Relaxed structures from a DFT study of the aqueous equilibrium [Co(C2H3N3)(H2O)5]³⁺ ⇌ [Co(C2H3N3)(OH)(H2O)4]²⁺ + H⁺; ligand, in any protonation state: 1,2,4-triazole

They can include metastable forms and fragments. Learned potentials proposed many of the starting structures.

A dissolved species (2 C, 1 Co, 13 H, 3 N and 5 O atoms, charge +3, singlet), relaxed in B3LYP-D4 in a continuum of water:
24
pbc="F F F"
Co -0.203 0.313 0.74
C 0.607 -1.882 -2.427
N 0.898 -0.681 -2.998
C 0.69 0.264 -2.062
N 0.288 -0.357 -0.968
N 0.232 -1.698 -1.186
H 0.68 -2.84 -2.939
H 0.83 1.333 -2.191
O 0.215 2.101 0.169
O -0.787 0.947 2.477
O -1.993 0.594 0.118
O -0.563 -1.475 1.307
O 1.613 0.163 1.346
H 1.215 -0.519 -3.957
H -0.556 2.698 0.155
H 0.898 2.536 0.714
H -0.419 1.812 2.739
H -0.598 0.338 3.215
H -2.614 0.707 0.863
H -2.356 -0.127 -0.431
H -0.391 -2.06 0.523
H -1.493 -1.617 1.568
H 1.68 -0.003 2.306
H 2.126 -0.547 0.918

A dissolved species (2 C, 1 Co, 13 H, 3 N and 5 O atoms, charge +3, singlet), relaxed in B3LYP-D4 in a continuum of water:
24
pbc="F F F"
Co 0.316 0.801 -0.088
C -1.858 -2.563 -0.2
N -0.85 -3.058 0.537
C 0.067 -2.075 0.718
N -0.361 -0.997 0.105
N -1.547 -1.311 -0.455
H -2.754 -3.09 -0.526
H 0.996 -2.169 1.275
O 1.903 0.302 0.977
O 1.274 0.268 -1.672
O -0.601 1.288 1.534
O 0.987 2.585 -0.352
O -1.231 1.204 -1.004
H -1 1.566 -1.875
H -1.449 1.709 1.295
H 2.737 0.339 0.477
H 1.594 2.889 0.348
H 0.725 -0.189 -2.336
H -2.018 -0.547 -0.978
H 1.653 1.041 -2.131
H 2.05 0.829 1.783
H 0.273 3.247 -0.404
H -0.12 1.944 2.073
H -0.787 -4.014 0.901

A dissolved species (2 C, 1 Co, 13 H, 3 N and 5 O atoms, charge +3, singlet), relaxed in B3LYP-D4 in a continuum of water:
24
pbc="F F F"
Co -0.741 0.311 -0.02
C 2.853 -1.114 -0.78
N 2.93 -1.223 0.575
C 1.759 -0.785 1.074
N 1.009 -0.428 0.049
N 1.683 -0.628 -1.114
H 3.651 -1.392 -1.466
H 1.491 -0.736 2.126
O -2.543 1.01 -0.188
O -1.492 -1.447 -0.178
O -0.905 0.143 1.887
O -0.536 0.512 -1.907
O 0.011 2.061 0.24
H 0.32 0.07 -2.151
H -0.97 -2.079 -0.708
H -2.973 1.239 0.656
H -1.562 -0.53 2.147
H -0.619 2.689 0.641
H 3.724 -1.57 1.117
H -2.606 1.808 -0.747
H -2.381 -1.424 -0.581
H 0.291 2.468 -0.602
H -1.153 0.964 2.353
H -1.243 0.081 -2.423

A dissolved species (2 C, 1 Co, 13 H, 3 N and 5 O atoms, charge +3, singlet), relaxed in B3LYP-D4 in a continuum of water:
24
pbc="F F F"
Co 0.64 -0.253 0.5
C -1.702 1.172 -2.328
N -2.7 0.805 -1.478
C -2.118 0.27 -0.389
N -0.812 0.317 -0.584
N -0.543 0.878 -1.792
H -1.86 1.636 -3.299
H -2.633 -0.123 0.483
O 0.537 -2.003 -0.275
O 2.169 -0.88 1.521
O 1.841 0.401 -0.835
O -0.588 -0.839 1.854
O 0.731 1.441 1.395
H 1.34 -2.525 -0.086
H -0.084 1.973 1.336
H 1.272 0.729 -1.583
H -0.646 -1.811 1.915
H 1.993 -0.977 2.475
H -3.705 0.912 -1.632
H 2.95 -0.299 1.453
H 2.426 -0.288 -1.204
H 1.448 2.003 1.045
H 0.423 -2.022 -1.244
H -0.382 -0.517 2.751

A dissolved species (2 C, 1 Co, 13 H, 3 N and 5 O atoms, charge +3, singlet), relaxed in B3LYP-D4 in a continuum of water:
24
pbc="F F F"
Co 0.271 0.819 0.069
C -1.578 -2.605 -0.887
N -0.734 -3.136 0.014
C 0.048 -2.14 0.502
N -0.302 -1.019 -0.084
N -1.303 -1.32 -0.935
H -2.337 -3.13 -1.465
H 0.83 -2.256 1.249
O 1.599 0.516 -1.29
O 1.605 0.278 1.422
O 0.852 2.65 0.155
O -1.035 1.075 1.464
O -1.049 1.252 -1.14
H -0.689 -4.124 0.283
H -1.695 -0.523 -1.474
H 2.033 1.35 -1.55
H 1.245 0.134 -2.115
H 2.526 0.382 1.124
H 1.547 0.738 2.278
H 0.129 3.273 -0.046
H 1.204 2.912 1.026
H -1.8 1.552 1.091
H -0.718 1.616 2.211
H -0.649 1.704 -1.901

A dissolved species (2 C, 1 Co, 13 H, 3 N and 5 O atoms, charge +3, singlet), relaxed in B3LYP-D4 in a continuum of water:
24
pbc="F F F"
Co -0.627 0.52 0.12
C 2.064 -2.021 -1.233
N 2.277 -2.262 0.09
C 1.437 -1.467 0.778
N 0.746 -0.774 -0.108
N 1.131 -1.112 -1.367
H 2.597 -2.516 -2.042
H 1.35 -1.413 1.86
O -0.507 0.326 2.028
O -2.076 1.79 0.331
O -1.937 -0.886 0.124
O -0.757 0.659 -1.781
O 0.681 1.916 0.248
H 2.946 -2.922 0.492
H -1.348 0.078 2.456
H -0.195 1.136 2.475
H -1.97 2.4 1.085
H -2.262 2.347 -0.448
H -2.841 -0.517 0.099
H -1.877 -1.492 -0.638
H -0.052 0.065 -2.154
H -0.579 1.557 -2.12
H 1.469 1.791 -0.313
H 0.329 2.798 0.021

A dissolved species (2 C, 1 Co, 13 H, 3 N and 5 O atoms, charge +3, singlet), relaxed in B3LYP-D4 in a continuum of water:
24
pbc="F F F"
Co -0.741 0.361 0.011
C 2.383 -2.03 0.233
N 3.085 -0.863 0.22
C 2.189 0.138 0.142
N 0.991 -0.416 0.109
N 1.101 -1.77 0.166
H 2.833 -3.019 0.29
H 2.417 1.2 0.113
O -2.52 1.135 -0.019
O -1.492 -1.394 0.093
O -0.783 0.495 1.926
O -0.656 0.353 -1.905
O 0.033 2.12 -0.023
H -0.205 -0.421 -2.29
H -0.726 -2.028 0.089
H -3.24 0.535 -0.291
H -1.688 0.668 2.248
H -0.303 2.706 0.681
H 4.101 -0.76 0.263
H -2.605 1.932 -0.574
H -2.046 -1.612 -0.68
H -0.112 2.584 -0.868
H -0.48 -0.305 2.396
H -1.533 0.392 -2.332

A dissolved species (2 C, 1 Co, 13 H, 3 N and 5 O atoms, charge +3, quintet), relaxed in B3LYP-D4 in a continuum of water:
24
pbc="F F F"
Co 0.674 -0.839 0.149
C -1.592 2.766 -0.101
N -0.616 3.225 0.694
C 0.257 2.206 0.914
N -0.159 1.14 0.276
N -1.303 1.504 -0.346
H -2.454 3.318 -0.474
H 1.156 2.272 1.524
O 2.128 -0.423 1.092
O -1.069 -1.188 -1.029
O 1.537 -0.393 -1.68
O 1.178 -2.844 -0.212
O -0.47 -1.427 1.741
H -0.546 4.176 1.069
H -1.814 0.814 -0.911
H 2.91 -0.039 0.652
H -0.912 -1.473 -1.946
H -1.707 -1.818 -0.653
H 1.753 -1.166 -2.231
H 1.082 0.239 -2.263
H 0.459 -3.375 -0.595
H 1.468 -3.328 0.581
H -0.652 -2.379 1.822
H -1.307 -0.967 1.927

A dissolved species (2 C, 1 Co, 13 H, 3 N and 5 O atoms, charge +3, quintet), relaxed in B3LYP-D4 in a continuum of water:
24
pbc="F F F"
Co -0.935 -0.517 0.216
C 2.606 1.842 -0.093
N 2.414 1.978 1.227
C 1.295 1.283 1.561
N 0.799 0.727 0.483
N 1.621 1.083 -0.529
H 3.411 2.27 -0.69
H 0.882 1.205 2.565
O -1.349 -0.518 1.95
O -2.565 -1.683 -0.413
O -2.047 1.124 -0.291
O -0.292 -0.493 -1.815
O 0.238 -2.22 0.329
H -0.905 -0.07 -2.442
H -0.125 -3.005 -0.116
H -2.846 0.963 -0.824
H -2.69 -2.494 0.11
H -0.935 -1.163 2.554
H 3.01 2.514 1.866
H -2.514 -1.973 -1.34
H 1.423 0.753 -1.482
H 1.169 -2.157 0.051
H -0.056 -1.353 -2.202
H -1.61 1.904 -0.675

A dissolved species (2 C, 1 Co, 13 H, 3 N and 5 O atoms, charge +3, quintet), relaxed in B3LYP-D4 in a continuum of water:
24
pbc="F F F"
Co 1.196 0.358 -0.451
C -2.822 -0.324 0.997
N -2.342 -1.547 1.26
C -1.043 -1.58 0.859
N -0.717 -0.413 0.358
N -1.828 0.349 0.452
H -3.828 0.046 1.191
H -0.386 -2.443 0.944
O 2.606 1.109 -1.232
O 1.552 1.013 1.491
O 2.039 -1.427 0.044
O -0.034 2.038 -0.751
O 0.467 -0.569 -2.195
H -2.865 -2.317 1.688
H -1.803 1.318 0.112
H 2.52 1.87 -1.835
H 0.946 1.702 1.815
H 1.565 0.328 2.181
H 1.725 -2.226 -0.412
H 2.159 -1.663 0.98
H 0.282 2.852 -0.32
H -0.176 2.268 -1.686
H -0.332 -0.161 -2.571
H 1.118 -0.579 -2.918

A dissolved species (2 C, 1 Co, 13 H, 3 N and 5 O atoms, charge +3, quintet), relaxed in B3LYP-D4 in a continuum of water:
24
pbc="F F F"
Co 1.219 0.415 -0.482
C -2.806 -0.264 0.976
N -2.322 -1.472 1.297
C -1.016 -1.511 0.921
N -0.687 -0.363 0.38
N -1.806 0.393 0.423
H -3.818 0.105 1.137
H -0.356 -2.366 1.053
O 2.671 1.12 -1.24
O 1.658 1.021 1.426
O 2.009 -1.449 -0.041
O -0.008 2.119 -0.712
O 0.462 -0.324 -2.265
H -2.848 -2.228 1.746
H -1.777 1.352 0.051
H 2.731 1.208 -2.209
H 1.103 1.722 1.808
H 1.74 0.336 2.112
H 1.647 -2.213 -0.521
H 2.056 -1.714 0.893
H -0.109 2.404 -1.637
H 0.305 2.903 -0.227
H -0.359 0.092 -2.58
H 0.309 -1.284 -2.307

A dissolved species with 12 outer waters (2 C, 1 Co, 37 H, 3 N and 17 O atoms, charge +3, singlet), relaxed in B3LYP-D4 in a continuum of water:
60
pbc="F F F"
Co -0.219 -0.26 -0.391
C -0.486 -2.038 -3.914
N 0.095 -0.897 -4.369
C 0.282 -0.111 -3.291
N -0.172 -0.758 -2.235
N -0.656 -1.97 -2.614
H -0.765 -2.877 -4.547
H 0.725 0.881 -3.297
O 0.1 1.565 -0.864
O -0.326 0.108 1.509
O -2.096 0.073 -0.578
O -0.476 -2.12 0.042
O 1.688 -0.517 -0.302
H 0.347 -0.669 -5.363
H -0.536 2.242 -0.483
H 1.02 1.865 -0.627
H -0.363 1.077 1.773
H 0.503 -0.219 1.958
H -2.496 0.651 0.134
H -2.664 -0.754 -0.579
H -0.794 -2.569 -0.774
H -1.158 -2.244 0.762
H 1.999 -0.6 0.642
H 1.987 -1.338 -0.795
O -3.742 -1.985 -0.329
H -3.425 -2.192 0.574
H -3.537 -2.773 -0.855
O -1.495 3.403 0.17
H -1.78 4.145 -0.384
H -2.311 2.93 0.465
O -0.22 2.563 2.477
H -0.495 3.147 1.741
H 0.762 2.622 2.551
O -3.321 1.66 1.157
H -3.12 1.587 2.128
H -4.286 1.662 1.07
O -2.505 1.631 3.735
H -1.612 1.956 3.482
H -2.357 0.748 4.108
O 2.456 -2.6 -1.73
H 3.305 -2.984 -1.459
H 1.82 -3.331 -1.665
O 2.508 2.279 2.48
H 2.687 2.395 1.518
H 3.167 2.816 2.946
O 0.713 -0.381 -6.998
H 0.282 0.409 -7.363
H 1.659 -0.248 -7.171
O -2.229 -2.021 2.043
H -2.122 -2.577 2.83
H -1.84 -1.154 2.268
O 2.126 -0.449 2.305
H 2.426 0.458 2.544
H 2.535 -1.093 2.936
O 2.627 2.273 -0.266
H 3.052 2.968 -0.793
H 3.065 1.443 -0.522
O 3.252 -2.214 4.047
H 2.599 -2.733 4.544
H 3.817 -2.879 3.621

A dissolved species (2 C, 1 Co, 12 H, 3 N and 5 O atoms, charge +2, singlet), relaxed in B3LYP-D4 in a continuum of water:
23
pbc="F F F"
Co 0.055 -0.666 0.662
C 0.024 2.656 -1.47
N -0.649 1.893 -2.373
C -0.773 0.664 -1.834
N -0.194 0.692 -0.649
N 0.308 1.935 -0.414
H 0.279 3.703 -1.62
H -1.262 -0.187 -2.3
O -0.83 -1.953 -0.481
O 0.984 0.608 1.762
O -1.556 -0.325 1.476
O 1.794 -1.213 -0.129
O 0.319 -2.061 2.009
H 2.503 -0.56 0.007
H 0.497 0.755 2.594
H -0.298 -1.925 2.75
H -1.775 -1.951 -0.237
H -0.998 2.189 -3.287
H -1.836 0.583 1.282
H 1.212 -2.07 2.396
H 1.761 -1.368 -1.089
H 0.952 1.466 1.266
H -0.517 -2.862 -0.322

A dissolved species (2 C, 1 Co, 12 H, 3 N and 5 O atoms, charge +2, singlet), relaxed in B3LYP-D4 in a continuum of water:
23
pbc="F F F"
Co 0.11 -0.612 0.7
C -0.055 2.691 -1.459
N -0.745 1.905 -2.329
C -0.827 0.68 -1.772
N -0.207 0.733 -0.609
N 0.28 1.988 -0.405
H 0.176 3.74 -1.628
H -1.316 -0.185 -2.21
O -0.807 -1.914 -0.393
O 1.066 0.689 1.75
O -1.469 -0.284 1.579
O 1.815 -1.154 -0.163
O 0.493 -1.933 2.093
H 2.575 -0.622 0.13
H 0.612 0.83 2.601
H 0.854 -2.771 1.753
H -1.702 -2.032 -0.023
H -1.131 2.184 -3.233
H -1.823 0.576 1.306
H -0.317 -2.164 2.583
H 1.812 -1.095 -1.135
H 0.997 1.544 1.253
H -0.39 -2.795 -0.388

A dissolved species (2 C, 1 Co, 12 H, 3 N and 5 O atoms, charge +2, singlet), relaxed in B3LYP-D4 in a continuum of water:
23
pbc="F F F"
Co -0.637 -0.552 -0.223
C 2.687 1.489 0.412
N 1.851 2.339 1.068
C 0.61 1.821 0.97
N 0.704 0.702 0.281
N 2 0.484 -0.074
H 3.761 1.637 0.315
H -0.296 2.249 1.387
O -1.114 0.459 -1.791
O -1.861 0.4 0.771
O 0.723 -1.507 -1.301
O -1.931 -1.912 -0.775
O -0.207 -1.6 1.341
H 2.109 3.204 1.547
H 1.592 -1.103 -1.07
H -1.492 1.323 -1.543
H -0.371 0.646 -2.394
H -2.747 0.092 0.525
H 0.79 -2.456 -1.102
H -2.555 -2.185 -0.079
H -2.478 -1.618 -1.526
H -0.837 -1.351 2.044
H -0.302 -2.562 1.216

A dissolved species (2 C, 1 Co, 12 H, 3 N and 5 O atoms, charge +2, singlet), relaxed in B3LYP-D4 in a continuum of water:
23
pbc="F F F"
Co 0.167 -0.322 -0.802
C -0.158 0.822 2.962
N -0.93 1.811 2.434
C -0.969 1.608 1.102
N -0.247 0.535 0.845
N 0.266 0.036 2.004
H 0.062 0.716 4.023
H -1.498 2.221 0.378
O 1.757 0.768 -0.938
O 1.248 -1.658 0.181
O -0.701 0.961 -1.792
O -1.447 -1.373 -0.655
O 0.562 -1.275 -2.462
H -1.656 0.813 -1.706
H 1.161 -1.423 1.135
H 2.486 0.33 -1.414
H -1.565 -1.81 0.208
H 1.488 -1.558 -2.564
H -1.395 2.565 2.944
H -1.466 -2.087 -1.319
H 0.92 -2.57 0.092
H 1.548 1.573 -1.446
H 0.37 -0.682 -3.211

A dissolved species (2 C, 1 Co, 12 H, 3 N and 5 O atoms, charge +2, singlet), relaxed in B3LYP-D4 in a continuum of water:
23
pbc="F F F"
Co 0.59 0.648 -0.315
C -0.426 -1.474 1.433
N -1.499 -2.288 1.477
C -2.272 -1.984 0.399
N -1.707 -1.021 -0.289
N -0.555 -0.711 0.366
H 0.392 -1.454 2.147
H -3.213 -2.474 0.16
O 1.637 -0.627 -1.313
O 1.689 0.411 1.143
O 1.7 2.059 -1.099
O -0.354 2.031 0.64
O -0.617 0.823 -1.875
H -1.688 -2.998 2.187
H 1.12 -1.182 -1.924
H 2.1 -1.236 -0.709
H 2.468 0.975 1.02
H 1.866 2.81 -0.502
H 2.575 1.743 -1.386
H -1.325 1.985 0.574
H -0.139 1.961 1.589
H -0.928 1.731 -2.035
H -1.413 0.273 -1.686

A dissolved species (2 C, 1 Co, 12 H, 3 N and 5 O atoms, charge +2, singlet), relaxed in B3LYP-D4 in a continuum of water:
23
pbc="F F F"
Co -0.442 0.68 0.071
C 2.308 -2.125 -0.369
N 1.293 -2.954 0
C 0.21 -2.178 0.21
N 0.568 -0.932 -0.026
N 1.878 -0.887 -0.389
H 3.316 -2.457 -0.607
H -0.773 -2.521 0.515
O 1.208 1.694 -0.353
O -1.401 2.384 0.122
O -1.93 -0.314 0.509
O -0.864 0.491 -1.803
O 0.022 0.826 1.939
H -2.194 2.41 -0.444
H -1.728 0.044 -1.875
H -0.715 0.494 2.483
H -2.664 0.302 0.654
H 1.893 1.019 -0.571
H -0.949 1.335 -2.284
H 0.204 1.735 2.241
H 1.337 -3.97 0.1
H 1.127 2.273 -1.13
H -1.703 2.648 1.01

A dissolved species (2 C, 1 Co, 12 H, 3 N and 5 O atoms, charge +2, singlet), relaxed in B3LYP-D4 in a continuum of water:
23
pbc="F F F"
Co -0.777 -0.199 0.118
C 2.993 0.24 -0.985
N 2.942 1.323 -0.163
C 1.694 1.37 0.345
N 1.026 0.351 -0.156
N 1.829 -0.363 -0.989
H 3.874 -0.065 -1.546
H 1.315 2.113 1.041
O -1.334 0.976 -1.308
O -2.606 -0.856 0.344
O -0.51 -1.615 -1.242
O -0.98 1.167 1.337
O -0.171 -1.369 1.529
H -1.742 1.78 -0.938
H 0.45 -1.599 -1.467
H -0.633 -2.227 1.57
H -2.851 -1.045 1.267
H -1.899 1.155 1.647
H 3.7 1.979 0.034
H -0.326 -0.93 2.386
H -3.292 -0.251 0.008
H -0.71 -2.512 -0.924
H -1.991 0.581 -1.909

A dissolved species (2 C, 1 Co, 12 H, 3 N and 5 O atoms, charge +2, singlet), relaxed in B3LYP-D4 in a continuum of water:
23
pbc="F F F"
Co -0.736 0.361 0.081
C 3.021 -0.848 -0.018
N 2.459 -2.075 -0.196
C 1.122 -1.896 -0.198
N 0.898 -0.61 -0.029
N 2.078 0.056 0.085
H 4.093 -0.665 0.028
H 0.373 -2.674 -0.317
O -0.685 0.141 2.002
O -0.716 0.564 -1.84
O -2.41 1.362 0.248
O -1.659 -1.221 -0.113
O 0.301 2.032 0.314
H 2.95 -2.964 -0.306
H -1.122 -0.7 2.229
H -1.177 0.834 2.478
H -1.255 -0.158 -2.214
H -1.12 1.394 -2.152
H -2.958 1.374 -0.557
H -2.293 2.294 0.505
H -2.589 -1.043 0.097
H 0.174 2.683 -0.398
H 1.249 1.757 0.271

A dissolved species (2 C, 1 Co, 12 H, 3 N and 5 O atoms, charge +2, quintet), relaxed in B3LYP-D4 in a continuum of water:
23
pbc="F F F"
Co 0.895 0.263 0.242
C -2.618 0.471 -1.854
N -2.278 -0.776 -2.285
C -1.113 -1.087 -1.684
N -0.761 -0.069 -0.922
N -1.706 0.915 -1.025
H -3.517 1 -2.165
H -0.565 -2.018 -1.812
O -0.275 -0.596 1.828
O 2.295 0.544 1.773
O 1.513 -1.753 0.026
O 0.006 2.102 0.725
O 2.004 0.857 -1.027
H -2.802 -1.364 -2.935
H -1.225 -0.389 1.813
H 0.025 -0.386 2.729
H 2.074 1.231 2.424
H 2.523 -0.25 2.287
H 1.218 -2.314 0.764
H 2.478 -1.86 -0.017
H -0.213 2.205 1.666
H -0.852 2.095 0.238
H 2.892 1.18 -0.79

A dissolved species (2 C, 1 Co, 10 H, 3 N and 4 O atoms, charge +2, quintet), relaxed in B3LYP-D4 in a continuum of water:
20
pbc="F F F"
Co -0.485 1.024 -0.181
C 0.731 -2.822 -0.632
N 0.47 -2.909 0.704
C 0.058 -1.693 1.1
N 0.069 -0.895 0.043
N 0.492 -1.605 -1.049
H 1.084 -3.652 -1.241
H -0.233 -1.423 2.112
O 0.272 0.837 -2.12
O -2.206 1.178 -0.51
O 0.684 2.617 -0.106
O -0.605 1.179 1.913
H 0.565 -3.738 1.295
H -0.326 1.142 -2.824
H 0.412 -0.13 -2.256
H -2.606 2.031 -0.769
H 1.344 2.77 -0.805
H 1.041 2.952 0.735
H -1.004 2.016 2.207
H 0.244 1.118 2.385

A dissolved species (2 C, 1 Co, 12 H, 3 N and 5 O atoms, charge +2, quintet), relaxed in B3LYP-D4 in a continuum of water:
23
pbc="F F F"
Co 1.051 0.57 -0.402
C -2.977 -0.846 -0.038
N -3.183 -0.028 -1.08
C -1.994 0.56 -1.388
N -1.072 0.126 -0.566
N -1.698 -0.741 0.26
H -3.714 -1.472 0.463
H -1.844 1.277 -2.193
O 3.112 0.552 0.233
O 1.174 1.644 -1.705
O 0.804 -0.898 1.335
O 1.478 -1.284 -1.418
O 0.601 1.968 1.181
H -4.078 0.123 -1.556
H -1.141 -1.199 0.997
H 3.543 1.42 0.163
H 3.244 0.275 1.155
H 0.994 -0.531 2.214
H 1.345 -1.701 1.265
H 0.849 -2.01 -1.273
H 2.348 -1.649 -1.186
H -0.174 1.755 1.727
H 1.331 2.088 1.81

A dissolved species (2 C, 1 Co, 12 H, 3 N and 5 O atoms, charge +2, quintet), relaxed in B3LYP-D4 in a continuum of water:
23
pbc="F F F"
Co -0.33 -0.695 0.582
C -0.557 2.758 -1.614
N -0.299 1.941 -2.674
C -0.154 0.697 -2.177
N -0.32 0.758 -0.869
N -0.573 2.053 -0.51
H -0.721 3.831 -1.695
H 0.061 -0.195 -2.76
O 1.77 -0.28 0.776
O 0.417 -2.129 -0.791
O -2.021 -1.243 0.408
O 0.05 -1.999 2.174
O -0.665 0.874 1.932
H 0.83 -2.571 2.071
H 2.169 -0.524 1.628
H -2.362 -1.963 0.97
H 0.051 1.01 2.575
H 0.013 -3.008 -0.699
H -0.227 2.215 -3.656
H -0.685 1.681 1.364
H 0.136 -1.584 3.049
H 1.374 -2.266 -0.695
H 2.043 0.638 0.611

A dissolved species with 12 outer waters (2 C, 1 Co, 36 H, 3 N and 17 O atoms, charge +2, singlet), relaxed in B3LYP-D4 in a continuum of water:
59
pbc="F F F"
Co -0.58 0.238 -0.182
C -1.342 3.865 -1.591
N -1.669 3.192 -2.725
C -1.48 1.885 -2.459
N -1.057 1.78 -1.213
N -0.968 3.019 -0.659
H -1.389 4.946 -1.485
H -1.649 1.066 -3.151
O -1.11 -0.918 -1.652
O 0.05 1.418 1.2
O -2.318 0.155 0.534
O 1.204 0.283 -0.972
O -0.053 -1.324 0.826
H 1.959 0.523 -0.362
H -0.257 1.229 2.137
H -0.804 -1.88 1.172
H -1.858 -1.515 -1.379
H -2.003 3.606 -3.631
H -2.812 0.943 0.262
H 0.511 -1.151 1.634
H 1.41 -0.614 -1.338
H -0.256 2.321 0.953
H -0.355 -1.491 -1.939
O 3.313 -1.382 -3.761
H 3.058 -0.744 -4.445
H 3.844 -0.862 -3.105
O 1.243 -1.13 3.134
H 0.906 -2.004 3.453
H 0.672 -0.443 3.546
O -0.59 0.832 3.699
H -0.662 1.546 4.35
H -1.479 0.392 3.646
O 0.091 -3.551 3.721
H -0.614 -3.516 3.041
H 0.629 -4.323 3.491
O 3.829 -0.569 2.572
H 4.246 -0.101 3.311
H 2.912 -0.783 2.879
O -3.199 -2.124 -0.486
H -4.069 -2.129 -0.913
H -3.1 -1.232 -0.048
O -2.801 -0.51 3.027
H -2.678 -0.186 2.082
H -3.705 -0.276 3.284
O 4.792 -0.106 -1.843
H 5.376 0.598 -2.164
H 4.325 0.282 -1.065
O -1.975 -2.89 1.93
H -2.397 -2.167 2.451
H -2.535 -2.971 1.131
O 1.257 -2.114 -2.203
H 1.984 -1.919 -2.857
H 1.538 -2.896 -1.704
O 3.407 0.884 0.356
H 3.594 0.393 1.204
H 3.516 1.825 0.562
O -2.536 4.353 -5.067
H -3.412 4.055 -5.361
H -1.953 4.19 -5.827
